Relaxed crystal structures

Zr8Al32C32O (P3m1), no spin, relaxed in r2SCAN:
{"group": "P3m1", "cell": {"a": 6.706, "c": 22.053}, "sites": [["Zr", "1c", "2/3", "1/3", 0.0618], ["Zr", "3d", 0.1667, 0.8333, 0.0617], ["Zr", "1b", "1/3", "2/3", 0.9385], ["Zr", "3d", 0.8333, 0.1667, 0.9385], ["Al", "1a", 0, 0, 0.1653], ["Al", "3d", 0.4999, 0.5001, 0.166], ["Al", "1a", 0, 0, 0.8347], ["Al", "3d", 0.5002, 0.4998, 0.8343], ["Al", "1a", 0, 0, 0.352], ["Al", "3d", 0.4994, 0.5006, 0.3519], ["Al", "1a", 0, 0, 0.6492], ["Al", "3d", 0.4996, 0.5004, 0.6469], ["Al", "1c", "2/3", "1/3", 0.5425], ["Al", "3d", 0.1663, 0.8337, 0.5464], ["Al", "1b", "1/3", "2/3", 0.4594], ["Al", "3d", 0.8256, 0.1744, 0.455], ["Al", "1c", "2/3", "1/3", 0.7303], ["Al", "3d", 0.1663, 0.8337, 0.7311], ["Al", "1b", "1/3", "2/3", 0.269], ["Al", "3d", 0.8339, 0.1661, 0.2691], ["C", "1a", 0, 0, 0.0002], ["C", "3d", 0.5, 0.5, 0.0002], ["C", "1a", 0, 0, 0.5005], ["C", "3d", 0.4868, 0.5132, 0.5085], ["C", "1a", 0, 0, 0.2526], ["C", "3d", 0.4998, 0.5002, 0.2538], ["C", "1a", 0, 0, 0.7475], ["C", "3d", 0.5002, 0.4998, 0.7465], ["C", "1c", "2/3", "1/3", 0.6321], ["C", "3d", 0.1654, 0.8346, 0.6347], ["C", "1b", "1/3", "2/3", 0.369], ["C", "3d", 0.8353, 0.1647, 0.3659], ["C", "1c", "2/3", "1/3", 0.8757], ["C", "3d", 0.1668, 0.8332, 0.8757], ["C", "1b", "1/3", "2/3", 0.1248], ["C", "3d", 0.8332, 0.1668, 0.1247], ["O", "1c", "2/3", "1/3", 0.4533]]}

Al28BC21 (R3), no spin, relaxed in r2SCAN:
{"group": "R3", "cell": {"a": 8.803, "c": 25.142}, "sites": [["Al", "3a", 0, 0, 0.2935], ["Al", "9b", 0.1621, 0.4535, 0.2944], ["Al", "9b", 0.8549, 0.5734, 0.293], ["Al", "3a", 0, 0, 0.7069], ["Al", "9b", 0.1414, 0.4299, 0.704], ["Al", "9b", 0.857, 0.574, 0.7032], ["Al", "3a", 0, 0, 0.129], ["Al", "9b", 0.1462, 0.4322, 0.1239], ["Al", "9b", 0.8496, 0.5742, 0.126], ["Al", "3a", 0, 0, 0.8678], ["Al", "9b", 0.1307, 0.4307, 0.8687], ["Al", "9b", 0.7429, 0.9491, 0.5294], ["C", "3a", 0, 0, -0.0015], ["C", "9b", 0.1427, 0.4288, -0.0007], ["C", "9b", 0.8601, 0.5766, 0.0017], ["C", "3a", 0, 0, 0.2159], ["C", "9b", 0.2122, 0.042, 0.549], ["C", "9b", 0.8478, 0.5751, 0.2155], ["C", "3a", 0, 0, 0.7825], ["C", "9b", 0.1392, 0.4321, 0.7818], ["C", "9b", 0.8608, 0.5766, 0.7811], ["B", "3a", 0, 0, 0.5675]]}

ZrAl4C4 (P-3m1), relaxed in PBEsol:
{"group": "P-3m1", "cell": {"a": 3.334, "c": 21.934}, "sites": [["Zr", "2d", "1/3", "2/3", 0.0611], ["Al", "2c", 0, 0, 0.1646], ["Al", "2c", 0, 0, 0.3513], ["Al", "2d", "1/3", "2/3", 0.5454], ["Al", "2d", "1/3", "2/3", 0.7329], ["C", "1a", 0, 0, 0], ["C", "1b", 0, 0, 0.5], ["C", "2c", 0, 0, 0.2532], ["C", "2d", "1/3", "2/3", 0.633], ["C", "2d", "1/3", "2/3", 0.8757]]}
